Relaxed point defects in Cu2HgSnS4 (I-42m)

Each is one defect in a periodic cell, named by the atoms that it adds and removes. Nearby atoms may have rearranged, and its site needn't be the most stable one. Unless it was free, the lattice is the bulk crystal's, which may come from another functional.

One S vacancy (Cu12Hg6S23Sn6, charge -2), relaxed in r2SCAN:
47
Lattice="2.7935 -8.3805 -5.4646 2.7935 8.3805 -5.4646 8.3805 -2.7935 5.4646" pbc="T T T"
Hg 5.566 0.022 -10.867
Cu 5.603 -2.733 -8.124
S 6.96 -4.22 -6.975
S 9.894 -1.403 -6.937
S 4.259 -1.3 -6.938
S 4.202 4.294 -6.914
Sn 5.594 -5.561 -5.464
Sn 5.776 0.231 -5.518
Sn 11.127 0.086 -5.39
Hg 2.847 2.69 -5.352
Hg 8.278 -2.693 -5.335
Sn 5.644 5.536 -5.346
S 7.08 -6.876 -4.016
S 4.286 -4.14 -3.958
S 9.708 1.411 -4.013
S 7.005 4.12 -4.006
S 9.858 -4.187 -3.88
S 12.532 -1.271 -3.857
S 6.852 -1.345 -3.792
S 4.221 1.297 -3.788
S 4.297 6.992 -3.845
Cu 5.969 -8.509 -2.93
Cu 2.643 -5.241 -2.922
Cu 8.4 0.009 -2.77
Cu 11.086 2.729 -2.76
Cu 5.603 2.821 -2.755
Cu 8.353 5.487 -2.771
Cu 2.769 -0.058 -2.674
Cu 8.416 -5.504 -2.647
Cu 5.667 -2.854 -2.55
Cu 11.197 -2.744 -2.642
S 9.725 -7.063 -1.514
Hg 4.937 -6.342 -1.522
S 4.113 -1.5 -1.493
S 9.724 -1.41 -1.484
S 1.446 1.452 -1.509
S 7.078 1.485 -1.535
S 9.738 4.127 -1.487
S 6.995 -4.269 -1.357
Hg 11.133 -5.458 -0.059
Hg 5.695 -0.072 -0.074
Sn 8.357 -2.841 -0.014
Sn 8.372 2.811 0.055
S 9.671 -4.149 1.598
S 7.056 -1.483 1.578
S 9.748 1.496 1.583
Cu 8.396 0.004 2.73

One S vacancy (Cu12Hg6S23Sn6, charge -1, atomic moments summing to 0.8 μB), relaxed in r2SCAN:
47
Lattice="2.7935 -8.3805 -5.4646 2.7935 8.3805 -5.4646 8.3805 -2.7935 5.4646" pbc="T T T"
Hg 5.576 0.014 -10.88
Cu 5.615 -2.728 -8.117
S 6.969 -4.221 -6.977
S 9.892 -1.383 -6.939
S 4.308 -1.276 -6.925
Hg 7.652 2.003 -6.866
S 4.195 4.287 -6.915
Sn 5.607 -5.574 -5.477
Sn 5.775 0.192 -5.476
Hg 8.32 -2.726 -5.352
Sn 11.136 0.081 -5.382
Hg 2.804 2.698 -5.366
Sn 5.651 5.537 -5.371
S 7.042 -6.867 -3.959
S 9.711 1.416 -4.019
S 7.022 4.132 -4.028
S 4.289 -4.192 -3.94
S 9.874 -4.196 -3.871
S 12.54 -1.292 -3.863
S 4.3 6.98 -3.869
S 6.881 -1.335 -3.816
S 4.256 1.312 -3.82
Cu 5.93 -8.51 -2.926
Cu 2.633 -5.263 -2.908
Cu 8.403 0.025 -2.763
Cu 11.085 2.735 -2.755
Cu 5.618 2.846 -2.766
Cu 8.346 5.503 -2.768
Cu 2.772 -0.03 -2.698
Cu 8.428 -5.507 -2.638
Cu 5.634 -2.825 -2.611
Cu 11.208 -2.754 -2.619
S 9.74 -7.054 -1.504
S 4.118 -1.469 -1.503
S 9.69 -1.445 -1.485
S 1.45 1.46 -1.525
S 7.065 1.494 -1.53
S 9.736 4.138 -1.497
S 6.958 -4.248 -1.429
Hg 11.163 -5.478 -0.03
Sn 8.324 -2.868 0
Hg 5.686 -0.05 -0.049
Sn 8.386 2.814 0.047
S 9.68 -4.153 1.593
S 7.051 -1.481 1.575
S 9.757 1.501 1.587
Cu 8.392 0.011 2.726

One Hg vacancy (Cu12Hg5S24Sn6, charge -2), relaxed in r2SCAN:
47
Lattice="2.7935 -8.3805 -5.4646 2.7935 8.3805 -5.4646 8.3805 -2.7935 5.4646" pbc="T T T"
Cu 5.62 -2.765 -8.284
Cu 8.339 -0.052 -8.264
S 6.901 -4.251 -7.011
S 4.253 -1.351 -7.022
S 9.843 -1.32 -7.016
S 6.934 1.328 -7.02
S 4.279 4.247 -7.017
Sn 5.517 -5.657 -5.53
Hg 8.4 -2.818 -5.508
Sn 5.576 0.008 -5.476
Sn 11.233 -0.072 -5.403
Hg 8.361 2.779 -5.442
Sn 5.512 5.648 -5.403
S 12.609 -1.429 -4.021
S 4.148 7.023 -4.033
S 6.908 -6.911 -3.928
S 4.266 -4.258 -3.938
S 9.849 -4.26 -3.935
S 6.928 -1.334 -3.939
S 4.231 1.323 -3.909
S 9.865 1.356 -3.916
S 6.936 4.28 -3.922
Cu 2.767 -5.623 -2.802
Cu 11.222 -2.759 -2.804
Cu 8.381 -5.592 -2.742
Cu 5.589 -2.797 -2.734
Cu 8.391 0.009 -2.741
Cu 5.585 2.807 -2.74
Cu 11.139 2.841 -2.651
Cu 8.43 5.556 -2.668
Cu 2.743 0.036 -2.646
S 9.731 -1.475 -1.553
S 9.703 -7.062 -1.533
S 7.047 -4.132 -1.534
S 4.128 -1.478 -1.522
S 7.048 1.465 -1.53
S 1.352 1.354 -1.427
S 9.826 4.241 -1.422
Sn 8.46 2.864 -0.06
Hg 11.165 -5.602 -0.014
Sn 8.38 -2.786 0.019
Hg 5.578 0.009 -0.006
Hg 11.18 0.035 -0.016
S 9.692 1.45 1.538
S 9.726 -4.129 1.558
S 7.045 -1.442 1.557
Cu 8.437 -0.041 2.796

One Sn vacancy (Cu12Hg6S24Sn5, charge -4), relaxed in r2SCAN:
47
Lattice="2.7935 -8.3805 -5.4646 2.7935 8.3805 -5.4646 8.3805 -2.7935 5.4646" pbc="T T T"
Hg 5.588 0.022 -10.88
Cu 5.487 -2.764 -8.196
Cu 8.334 0.058 -8.176
Cu 5.608 2.74 -8.191
S 4.383 -1.158 -7.067
S 6.929 -4.213 -7.019
S 9.818 -1.337 -7.027
S 6.767 1.196 -7.04
S 4.224 4.211 -6.998
Hg 3.135 -2.54 -5.582
Hg 8.135 2.538 -5.613
Sn 5.587 -5.524 -5.468
Sn 5.575 5.533 -5.456
Hg 8.028 -2.513 -5.386
Hg 3.072 2.412 -5.381
S 6.936 -6.912 -3.96
S 9.757 -4.187 -4.011
S 12.455 -1.299 -3.952
S 4.23 -4.223 -3.909
S 9.82 1.357 -3.92
S 6.95 4.228 -3.918
S 4.261 6.899 -3.921
S 6.794 -1.184 -3.848
S 4.4 1.213 -3.82
Cu 11.189 -2.848 -2.767
Cu 2.818 0.023 -2.762
Cu 8.39 -5.563 -2.738
Cu 5.669 -2.793 -2.747
Cu 8.373 -0.033 -2.748
Cu 5.578 2.788 -2.738
Cu 11.18 2.787 -2.727
S 9.754 -6.984 -1.506
S 7.026 -4.188 -1.457
S 4.116 -1.505 -1.531
S 9.747 -1.459 -1.534
S 1.441 1.467 -1.51
S 7.087 1.478 -1.528
S 9.716 4.128 -1.502
Hg 5.583 0.006 -0.065
Sn 8.348 -8.333 -0.043
Sn 8.42 -2.825 -0.013
Sn 8.368 2.794 0.075
S 7.061 -1.456 1.525
S 9.767 1.395 1.46
S 9.737 -4.147 1.558
Cu 5.586 -2.792 2.735
Cu 8.382 0.043 2.727

One Sn vacancy (Cu12Hg6S24Sn5, charge -3, atomic moments summing to 0.9 μB), relaxed in r2SCAN:
47
Lattice="2.7935 -8.3805 -5.4646 2.7935 8.3805 -5.4646 8.3805 -2.7935 5.4646" pbc="T T T"
Hg 5.588 0.023 -10.885
Cu 5.485 -2.765 -8.187
Cu 8.33 0.064 -8.179
Cu 5.635 2.743 -8.167
S 4.364 -1.171 -7.068
S 6.928 -4.212 -7.022
S 9.816 -1.334 -7.03
S 6.769 1.182 -7.019
S 4.229 4.208 -7
Hg 3.115 -2.548 -5.576
Hg 8.131 2.545 -5.613
Sn 5.587 -5.536 -5.468
Hg 8.062 -2.502 -5.398
Hg 3.067 2.43 -5.383
Sn 5.564 5.531 -5.444
S 6.935 -6.915 -3.962
S 9.753 -4.187 -4.014
S 4.232 -4.226 -3.919
S 12.473 -1.292 -3.947
S 9.82 1.363 -3.933
S 6.95 4.229 -3.921
S 4.257 6.906 -3.919
S 6.795 -1.203 -3.827
S 4.402 1.208 -3.814
Cu 11.188 -2.854 -2.779
Cu 2.818 0.032 -2.754
Cu 8.377 -0.042 -2.758
Cu 8.39 -5.561 -2.74
Cu 5.664 -2.797 -2.732
Cu 5.567 2.786 -2.736
Cu 11.184 2.785 -2.727
S 9.745 -6.984 -1.509
S 7.023 -4.187 -1.469
S 4.104 -1.51 -1.517
S 9.752 -1.465 -1.548
S 1.44 1.468 -1.519
S 7.089 1.479 -1.518
S 9.724 4.134 -1.511
Hg 5.583 0.001 -0.06
Sn 8.353 -8.337 -0.04
Sn 8.407 -2.822 -0.011
Sn 8.383 2.806 0.062
S 9.735 -4.147 1.545
S 7.061 -1.451 1.525
S 9.768 1.399 1.462
Cu 5.587 -2.789 2.73
Cu 8.38 0.052 2.731

One interstitial S atom (Cu12Hg6S25Sn6, charge -2), loosely relaxed in r2SCAN:
49
Lattice="2.7935 -8.3805 -5.4646 2.7935 8.3805 -5.4646 8.3805 -2.7935 5.4646" pbc="T T T"
Cu 5.945 -2.638 -8.105
S 4.302 4.344 -7.164
S 6.977 -4.276 -6.955
S 4.402 -1.205 -6.986
S 6.964 1.471 -6.985
S 9.709 -1.352 -6.918
Sn 5.554 -5.59 -5.477
Sn 11.116 -0.003 -5.456
Sn 5.583 0.187 -5.426
Hg 8.333 -2.834 -5.284
S 9.839 -4.366 -4.055
S 4.227 -4.155 -4.039
S 6.828 -1.286 -3.966
S 12.6 -1.327 -4.042
S 4.154 1.444 -3.963
S 4.359 7.027 -3.975
S 6.913 -6.873 -3.921
S 9.778 1.353 -3.932
S 6.799 4.121 -3.938
S 12.371 -6.291 -3.202
Cu 11.347 -2.99 -2.998
Cu 2.853 -5.568 -2.848
Cu 5.548 -2.771 -2.754
Cu 2.76 0.01 -2.849
Cu 8.316 -0.035 -2.767
Cu 5.599 -8.291 -2.674
Cu 8.373 -5.525 -2.727
Cu 5.548 2.701 -2.661
Cu 8.106 5.349 -2.526
S 9.762 -1.709 -2.078
S 7.07 -4.009 -1.58
S 4.091 -1.426 -1.577
S 6.952 1.344 -1.568
S 9.638 -7.051 -1.528
S 1.452 1.383 -1.503
S 9.593 3.926 -1.474
Hg 11.271 -0.119 -0.563
Hg 11.128 -5.428 -0.15
Sn 8.413 -2.49 -0.069
Hg 11.084 5.43 -0.134
Hg 5.731 -5.417 -0.042
Sn 2.826 -2.794 -0.023
Hg 5.631 -0.1 0.109
Sn 8.436 2.399 0.157
S 9.118 -0.245 0.685
S 9.653 -4.061 1.43
S 6.654 -1.768 1.677
Cu 8.328 -5.501 2.632
Cu 8.363 -0.074 2.803

One interstitial S atom (Cu12Hg6S25Sn6, charge -1, atomic moments summing to 0.8 μB), loosely relaxed in r2SCAN:
49
Lattice="2.7935 -8.3805 -5.4646 2.7935 8.3805 -5.4646 8.3805 -2.7935 5.4646" pbc="T T T"
Cu 5.851 -2.697 -8.087
S 4.293 4.348 -7.158
S 6.984 -4.309 -6.977
S 4.355 -1.268 -6.973
S 6.954 1.435 -7.003
S 9.697 -1.346 -6.937
Sn 5.555 -5.591 -5.479
Sn 11.095 -0.031 -5.442
Sn 5.629 0.1 -5.447
Hg 8.325 -2.834 -5.347
S 9.806 -4.329 -4.034
S 4.237 -4.178 -4.005
S 12.592 -1.337 -4.028
S 4.188 1.367 -3.973
S 4.299 6.984 -3.957
S 6.913 -6.867 -3.911
S 6.869 -1.312 -3.937
S 9.798 1.359 -3.927
S 6.835 4.169 -3.932
S 12.287 -6.37 -3.229
Cu 11.355 -2.993 -2.995
Cu 2.84 -5.573 -2.83
Cu 2.748 0.018 -2.798
Cu 8.373 -0.045 -2.768
Cu 5.584 -8.314 -2.722
Cu 8.344 -5.506 -2.7
Cu 5.556 -2.778 -2.741
Cu 5.562 2.696 -2.727
Cu 8.16 5.416 -2.553
S 9.804 -1.699 -2.019
S 4.101 -1.426 -1.563
S 6.966 1.351 -1.598
S 9.606 -7.049 -1.497
S 7.07 -3.989 -1.52
S 1.418 1.44 -1.539
S 9.606 3.968 -1.471
Hg 11.425 -0.211 -0.521
Hg 11.108 -5.486 -0.08
Hg 11.121 5.466 -0.127
Hg 5.696 -5.457 -0.042
Sn 2.807 -2.79 -0.015
Sn 8.439 -2.474 -0.035
Hg 5.607 -0.066 0.08
Sn 8.381 2.489 0.104
S 9.175 -0.161 0.593
S 9.651 -4.048 1.459
S 6.731 -1.654 1.727
Cu 8.328 -5.498 2.646
Cu 8.275 -0.003 2.648

One interstitial Hg atom (Cu12Hg7S24Sn6, charge +2), loosely relaxed in r2SCAN:
49
Lattice="2.7935 -8.3805 -5.4646 2.7935 8.3805 -5.4646 8.3805 -2.7935 5.4646" pbc="T T T"
Cu 5.62 -2.722 -8.184
Cu 5.585 2.791 -8.2
S 9.874 -1.299 -7.055
S 6.976 -4.133 -6.986
S 4.277 -1.284 -7.019
S 6.915 1.338 -7.01
S 4.155 4.121 -7.022
Hg 2.864 -2.784 -5.555
Hg 2.882 -8.264 -5.486
Sn 5.56 -5.369 -5.463
Hg 8.429 -2.669 -5.452
Hg 8.397 2.717 -5.482
Sn 5.609 0.011 -5.435
Hg 2.79 2.681 -5.391
Sn 5.461 5.368 -5.434
S 12.553 -1.324 -3.955
S 4.283 6.936 -3.958
S 4.206 -4.172 -3.869
S 9.889 -4.157 -3.937
S 6.967 -1.286 -3.869
S 9.893 1.332 -3.946
S 6.957 4.199 -3.923
S 6.885 -6.676 -3.799
S 4.291 1.318 -3.849
Cu 5.72 -2.841 -2.769
Cu 5.587 -8.369 -2.738
Cu 8.559 -5.532 -2.698
Cu 11.226 -2.734 -2.744
Cu 2.848 -0.04 -2.683
Cu 8.457 0.022 -2.713
Cu 5.532 2.866 -2.723
Cu 8.331 5.543 -2.695
S 9.814 -7.073 -1.582
S 4.076 -1.715 -1.576
S 7.2 1.685 -1.613
S 9.874 4.228 -1.605
S 7.086 -4.193 -1.535
S 9.734 -1.487 -1.516
S 1.579 1.522 -1.544
Sn 8.436 -8.365 -0.034
Sn 8.524 -2.987 -0.011
Sn 8.553 3.032 0.007
Hg 4.201 -0.042 0.082
Hg 7.078 0.079 0.107
S 9.79 1.543 1.514
S 9.84 -4.224 1.58
S 7.207 -1.688 1.663
Cu 8.424 -5.62 2.71
Cu 8.501 0.026 2.66

One interstitial Sn atom (Cu12Hg6S24Sn7, charge +4), loosely relaxed in r2SCAN:
49
Lattice="2.7935 -8.3805 -5.4646 2.7935 8.3805 -5.4646 8.3805 -2.7935 5.4646" pbc="T T T"
Cu 5.646 -2.658 -8.128
S 9.783 -1.248 -7.064
S 4.178 4.268 -7.064
S 6.921 -4.191 -7.024
S 4.195 -1.318 -6.981
S 6.847 1.342 -7.019
Hg 2.826 -8.212 -5.463
Sn 5.567 -5.489 -5.477
Hg 2.854 -2.908 -5.516
Hg 8.357 -2.673 -5.525
Sn 5.639 -0.071 -5.452
Hg 8.294 2.675 -5.455
Hg 3.366 2.68 -5.438
Sn 5.506 5.522 -5.428
S 4.222 6.987 -3.968
S 4.249 -4.247 -3.888
S 12.501 -1.271 -3.917
S 9.833 1.35 -3.919
S 6.918 4.221 -3.913
S 6.916 -6.784 -3.845
S 9.74 -4.074 -3.849
S 6.947 -1.349 -3.849
S 4.306 1.182 -3.777
Cu 5.522 -8.3 -2.775
Cu 5.675 -2.881 -2.765
Cu 11.256 -2.766 -2.796
Cu 8.371 0.051 -2.779
Cu 11.122 2.818 -2.754
Cu 5.491 2.853 -2.792
Cu 8.464 -5.562 -2.696
Cu 2.766 -5.542 -2.731
Cu 8.25 5.604 -2.676
Cu 2.797 -0.105 -2.645
S 9.744 -7.072 -1.572
S 6.993 -4.269 -1.552
S 4.14 -1.66 -1.593
S 1.538 1.471 -1.582
S 9.812 4.314 -1.641
S 9.693 -1.516 -1.375
S 7.063 1.632 -1.42
Sn 8.362 -8.36 -0.02
Hg 4.741 -0.031 0.026
Sn 8.273 0.043 0.039
Sn 8.398 3.267 0.003
Sn 8.388 -3.189 0.051
S 9.719 1.626 1.424
S 7.038 -1.586 1.471
S 9.827 -4.269 1.604
Cu 8.445 0.007 2.767

One interstitial Sn atom (Cu12Hg6S24Sn7, charge +2), loosely relaxed in r2SCAN:
49
Lattice="2.7935 -8.3805 -5.4646 2.7935 8.3805 -5.4646 8.3805 -2.7935 5.4646" pbc="T T T"
Cu 5.584 2.792 -8.187
Cu 5.598 -2.766 -8.146
S 6.92 -4.266 -6.994
S 4.261 -1.318 -6.999
S 6.934 1.393 -6.974
S 4.239 4.198 -7.003
S 9.859 -1.37 -6.856
Hg 2.822 -2.742 -5.462
Sn 5.595 0.022 -5.477
Hg 2.805 -8.321 -5.405
Sn 5.557 -5.58 -5.442
Hg 8.274 -2.925 -5.352
Sn 5.503 5.553 -5.446
S 4.224 1.378 -3.993
S 6.979 -6.777 -3.852
S 4.213 -4.263 -3.943
S 6.937 -1.295 -3.916
S 12.519 -1.329 -3.875
S 9.861 1.365 -3.91
S 6.897 4.203 -3.873
S 9.857 -4.185 -3.831
S 4.246 6.943 -3.846
Cu 2.736 0.041 -2.877
Cu 5.605 -2.82 -2.849
Cu 8.46 -0.035 -2.78
Cu 5.563 -8.29 -2.688
Cu 11.196 -2.748 -2.667
Cu 5.536 2.742 -2.692
Cu 8.421 -5.505 -2.634
Cu 8.475 5.264 -2.588
S 3.944 -1.628 -1.831
S 7.229 1.555 -1.629
S 9.737 -7.025 -1.52
S 6.984 -4.091 -1.539
S 9.702 -1.458 -1.517
S 1.508 1.406 -1.506
S 9.835 3.998 -1.362
Hg 5.285 0.285 -1.12
Hg 5.622 -5.576 0.021
Sn 8.353 -2.804 -0.007
Hg 11.067 0.059 -0.026
Sn 8.448 -8.329 0.059
Sn 8.387 2.791 0.172
Sn 4.833 -1.045 1.421
S 9.675 -4.162 1.494
S 9.75 1.443 1.648
S 7.261 -1.606 1.837
Cu 8.43 -5.618 2.741
Cu 8.455 0.045 2.867

One interstitial Sn atom (Cu12Hg6S24Sn7, charge +1, atomic moments summing to 0.7 μB), loosely relaxed in r2SCAN:
49
Lattice="2.7935 -8.3805 -5.4646 2.7935 8.3805 -5.4646 8.3805 -2.7935 5.4646" pbc="T T T"
Hg 5.595 -0.017 -10.832
Cu 5.589 2.817 -8.167
Cu 5.549 -2.822 -8.099
Cu 8.286 -0.035 -8.062
S 6.907 -4.312 -6.961
S 4.276 4.285 -6.988
S 4.23 -1.352 -6.946
S 9.855 -1.377 -6.868
S 6.895 1.374 -6.939
Sn 5.61 -5.689 -5.41
Hg 8.332 -2.95 -5.391
Hg 2.804 -2.76 -5.354
Sn 5.566 0.009 -5.446
Hg 8.39 2.809 -5.424
S 4.257 -4.325 -3.967
S 6.979 -1.313 -3.951
S 4.19 1.363 -3.965
S 12.532 -1.333 -3.852
S 9.902 1.37 -3.943
S 6.886 4.203 -3.898
S 9.876 -4.222 -3.83
S 4.185 6.887 -3.804
S 6.88 -6.753 -3.584
Cu 5.671 -2.861 -2.885
Cu 8.514 -0.051 -2.813
Cu 2.675 0.056 -2.845
Cu 11.209 -2.769 -2.656
Cu 5.517 2.757 -2.722
Cu 11.184 2.8 -2.698
Cu 8.36 5.411 -2.623
Cu 8.479 -5.485 -2.548
S 3.896 -1.713 -2.05
S 7.319 1.646 -1.777
S 9.766 -7.038 -1.472
S 6.997 -4.07 -1.508
S 9.727 -1.449 -1.505
S 1.476 1.385 -1.472
S 9.768 4.079 -1.415
Hg 5.487 0.123 -1.231
Hg 11.161 0.117 -0.066
Sn 2.836 -2.708 0.004
Sn 8.321 -2.733 0.01
Sn 8.454 -8.372 0.062
Sn 8.399 2.773 0.118
Sn 4.8 -0.789 1.212
S 9.613 -4.123 1.493
S 9.735 1.416 1.625
S 7.181 -1.549 1.832
Cu 8.445 0.03 2.866

S in place of one Cu atom (Cu11Hg6S25Sn6, charge +1), loosely relaxed in r2SCAN:
48
Lattice="2.7935 -8.3805 -5.4646 2.7935 8.3805 -5.4646 8.3805 -2.7935 5.4646" pbc="T T T"
Cu 5.58 -2.847 -8.169
S 4.214 4.46 -7.059
S 6.887 -4.302 -6.973
S 9.878 -1.469 -7.042
S 4.223 -1.399 -7.009
S 7.157 1.001 -6.907
Hg 8.405 -2.845 -5.488
Hg 13.898 -2.732 -5.465
Sn 5.605 -0.102 -5.461
Sn 11.139 -0.11 -5.457
Hg 8.302 2.732 -5.473
Sn 5.474 -5.605 -5.448
S 4.299 1.329 -3.952
S 9.856 1.315 -3.952
S 6.847 -6.901 -3.891
S 9.793 -4.361 -3.931
S 6.989 -1.375 -3.914
S 12.415 -1.441 -3.932
S 6.898 4.238 -3.94
S 4.173 6.916 -3.925
S 4.239 -3.904 -3.836
Cu 5.705 -8.568 -2.823
Cu 11.117 -2.906 -2.778
Cu 2.819 0.015 -2.758
Cu 8.403 0.002 -2.765
Cu 8.336 -5.648 -2.693
Cu 5.586 2.807 -2.719
Cu 5.719 -2.677 -2.611
S 3.167 -4.933 -2.326
S 9.687 -7.146 -1.56
S 9.717 -1.497 -1.603
S 1.428 1.42 -1.578
S 7.061 1.45 -1.582
S 9.746 4.101 -1.574
S 7.034 -4.175 -1.499
S 4.171 -1.365 -1.503
Hg 10.907 -5.482 -0.169
Sn 8.324 -2.746 -0.023
Hg 11.087 -0.172 0.037
Hg 5.602 0.143 0.032
Sn 8.396 2.778 -0.029
Sn 2.842 -2.671 0.054
S 9.7 -4.046 1.526
S 7.002 -1.428 1.523
S 9.757 1.432 1.499
Cu 8.342 -5.547 2.619
Cu 5.629 -2.866 2.675
Cu 8.405 -0.018 2.687

Cu in place of one S atom (Cu13Hg6S23Sn6, charge +1), relaxed in r2SCAN:
48
Lattice="2.7935 -8.3805 -5.4646 2.7935 8.3805 -5.4646 8.3805 -2.7935 5.4646" pbc="T T T"
Cu 5.599 -2.733 -8.156
S 6.989 -4.185 -7.024
S 4.181 4.231 -6.96
S 9.852 -1.382 -6.934
S 4.407 -1.221 -6.933
Sn 5.62 -5.566 -5.59
Hg 7.998 2.38 -5.635
Hg 2.802 -8.35 -5.475
Sn 5.88 0.287 -5.533
Sn 5.598 5.545 -5.469
Sn 11.161 0.04 -5.433
Hg 2.747 2.702 -5.356
Hg 8.321 -2.762 -5.33
S 6.969 4.218 -3.965
S 6.922 -6.833 -3.881
S 4.323 -4.303 -3.884
S 9.857 -4.207 -3.853
S 12.486 -1.363 -3.905
S 6.892 -1.289 -3.876
S 4.304 1.33 -3.903
S 9.78 1.354 -3.922
S 4.272 6.941 -3.929
Cu 5.911 -8.608 -2.998
Cu 2.556 -5.321 -3.003
Cu 2.819 -0.008 -2.787
Cu 5.606 2.822 -2.754
Cu 4.937 -6.261 -2.723
Cu 5.642 -2.782 -2.687
Cu 8.363 0.01 -2.695
Cu 11.122 2.779 -2.728
Cu 8.357 5.541 -2.698
Cu 8.424 -5.522 -2.634
Cu 11.206 -2.805 -2.588
S 4.12 -1.466 -1.553
S 1.463 1.442 -1.596
S 9.759 -7.025 -1.5
S 9.678 -1.477 -1.476
S 7.023 1.484 -1.504
S 9.717 4.126 -1.497
S 6.936 -4.216 -1.438
Hg 11.178 -5.377 -0.083
Hg 5.681 -0.119 -0.067
Sn 8.319 -2.836 0.046
Sn 8.369 2.812 0.057
S 9.697 -4.148 1.595
S 7.025 -1.46 1.608
S 9.741 1.503 1.585
Cu 8.38 0.024 2.727

Cu in place of one S atom (Cu13Hg6S23Sn6, charge -1), loosely relaxed in r2SCAN:
48
Lattice="2.7935 -8.3805 -5.4646 2.7935 8.3805 -5.4646 8.3805 -2.7935 5.4646" pbc="T T T"
S 6.96 -1.203 -9.058
Cu 5.531 -2.754 -8.054
Cu 6.454 0.854 -7.906
S 6.966 -4.239 -7.007
S 9.928 -1.441 -6.922
S 4.221 4.381 -6.898
S 4.047 -1.514 -6.834
Hg 8.057 2.172 -6.37
Sn 5.59 0.042 -5.632
Sn 5.627 -5.56 -5.449
Hg 8.308 -2.734 -5.377
Hg 2.86 2.766 -5.412
Sn 11.218 -0.038 -5.303
Sn 5.636 5.694 -5.281
S 7.036 4.134 -4.082
S 7.081 -6.867 -3.969
S 9.766 1.423 -4.03
S 4.34 -4.189 -3.873
S 9.858 -4.194 -3.886
S 6.866 -1.272 -3.899
S 4.29 1.314 -3.907
S 12.707 -1.416 -3.672
Cu 5.996 -8.43 -2.795
Cu 2.666 -5.226 -2.844
Cu 8.41 0.059 -2.803
Cu 5.637 2.861 -2.816
Cu 8.333 5.483 -2.808
Cu 2.823 0.019 -2.716
Cu 11.086 2.746 -2.732
Cu 8.441 -5.514 -2.635
Cu 11.192 -2.811 -2.584
Cu 5.676 -2.742 -2.604
S 7.076 1.512 -1.553
S 9.691 -7.109 -1.504
S 7.068 -4.124 -1.455
S 4.142 -1.427 -1.529
S 9.73 -1.386 -1.521
S 1.473 1.485 -1.527
S 9.715 4.143 -1.497
Hg 5.698 -0.028 -0.091
Sn 8.393 -2.77 0.011
Hg 0.038 -0.03 -0.048
Hg 10.986 -5.663 0.128
Sn 8.377 2.812 0.053
S 9.662 -4.086 1.634
S 7.041 -1.455 1.571
S 9.752 1.485 1.564
Cu 8.392 0.023 2.727

Cu in place of one S atom (Cu13Hg6S23Sn6, charge -3), loosely relaxed in r2SCAN:
48
Lattice="2.7935 -8.3805 -5.4646 2.7935 8.3805 -5.4646 8.3805 -2.7935 5.4646" pbc="T T T"
S 6.866 -0.977 -8.956
Cu 5.527 -2.675 -8.049
Cu 6.348 0.947 -7.813
S 6.988 -4.188 -7.059
S 9.906 -1.417 -7.066
S 4.236 4.326 -6.99
S 4.066 -1.457 -6.752
Sn 5.658 -5.546 -5.499
Hg 8.31 -2.628 -5.452
Sn 5.567 0.179 -5.488
Hg 2.976 2.792 -5.423
Sn 11.158 -0.091 -5.256
Sn 5.564 5.514 -5.064
S 9.662 1.475 -4.074
S 7.215 3.877 -4.141
S 7.139 -6.841 -4.042
S 4.384 -4.141 -3.937
S 9.876 -4.139 -3.921
S 6.895 -1.274 -3.867
S 4.173 1.327 -3.737
S 12.815 -1.467 -3.644
Cu 2.69 -5.172 -2.975
Cu 8.317 5.427 -2.875
Cu 5.93 -8.252 -2.753
Cu 8.42 0.068 -2.767
Cu 11.079 2.702 -2.786
Cu 5.676 2.834 -2.795
Cu 8.465 -5.509 -2.688
Cu 5.654 -2.75 -2.62
Cu 11.215 -2.793 -2.572
Cu 2.783 -0.104 -2.614
S 9.642 -7.13 -1.519
S 7.115 -4.104 -1.484
S 9.762 -1.356 -1.505
S 1.459 1.485 -1.524
S 7.073 1.477 -1.48
S 9.725 4.109 -1.517
S 4.076 -1.578 -1.446
Hg 5.332 -6.237 -0.973
Hg 0.052 -0.085 -0.073
Hg 5.614 -0.132 -0.142
Sn 8.423 -2.765 0
Hg 10.958 -5.695 0.054
Sn 8.387 2.818 0.068
S 9.662 -4.115 1.622
S 7.056 -1.47 1.558
S 9.767 1.51 1.578
Cu 8.381 0.029 2.727

Cu in place of one S atom (Cu13Hg6S23Sn6, charge -2, atomic moments summing to 0.8 μB), loosely relaxed in r2SCAN:
48
Lattice="2.7935 -8.3805 -5.4646 2.7935 8.3805 -5.4646 8.3805 -2.7935 5.4646" pbc="T T T"
S 6.901 -1.065 -8.971
Cu 5.524 -2.705 -8.037
Cu 6.415 0.923 -7.855
S 6.974 -4.209 -7.029
S 9.929 -1.439 -7.012
S 4.227 4.331 -6.968
S 4.057 -1.474 -6.776
Hg 8.094 2.135 -6.351
Sn 5.645 -5.556 -5.479
Sn 5.584 0.112 -5.55
Hg 8.324 -2.677 -5.424
Hg 2.911 2.789 -5.421
Sn 11.197 -0.078 -5.276
Sn 5.602 5.607 -5.193
S 9.711 1.444 -4.053
S 7.132 3.989 -4.125
S 7.112 -6.846 -3.997
S 4.366 -4.166 -3.915
S 9.865 -4.166 -3.9
S 6.887 -1.277 -3.883
S 4.227 1.322 -3.825
S 12.781 -1.47 -3.644
Cu 2.675 -5.204 -2.945
Cu 8.342 5.448 -2.869
Cu 8.41 0.068 -2.777
Cu 11.082 2.722 -2.761
Cu 5.647 2.855 -2.809
Cu 5.968 -8.317 -2.744
Cu 8.447 -5.496 -2.653
Cu 2.79 -0.036 -2.668
Cu 5.673 -2.753 -2.624
Cu 11.202 -2.797 -2.571
S 9.662 -7.117 -1.515
S 7.07 -4.121 -1.46
S 4.116 -1.498 -1.512
S 9.737 -1.372 -1.51
S 1.463 1.485 -1.527
S 7.064 1.502 -1.511
S 9.72 4.124 -1.506
Hg 0.066 -0.087 -0.059
Hg 5.641 -0.081 -0.12
Sn 8.399 -2.771 0.002
Hg 10.965 -5.684 0.087
Sn 8.38 2.815 0.062
S 9.654 -4.104 1.622
S 7.052 -1.455 1.557
S 9.761 1.503 1.575
Cu 8.385 0.032 2.727
